Relaxed crystal structures

TlPd2Te3 (P-3m1), relaxed in r2SCAN+rVV10:
{"group": "P-3m1", "cell": {"a": 7.97, "c": 5.708}, "sites": [["Tl", "2d", "1/3", "2/3", 0.3165], ["Pd", "1a", 0, 0, 0], ["Pd", "3e", 0.5, 0, 0], ["Te", "6i", 0.1693, 0.8307, 0.7635]]}

Pt2InS3 (P-3m1), relaxed in r2SCAN+rVV10:
{"group": "P-3m1", "cell": {"a": 7.208, "c": 5.053}, "sites": [["Pt", "1a", 0, 0, 0], ["Pt", "3e", 0.5, 0, 0], ["In", "2d", "1/3", "2/3", 0.3779], ["S", "6i", 0.1729, 0.8271, 0.7657]]}

KPt2S3 (P-3m1), relaxed in r2SCAN+rVV10:
{"group": "P-3m1", "cell": {"a": 7.068, "c": 6.288}, "sites": [["K", "2d", "1/3", "2/3", 0.4135], ["Pt", "1a", 0, 0, 0], ["Pt", "3e", 0.5, 0, 0], ["S", "6i", 0.1698, 0.8302, 0.8129]]}
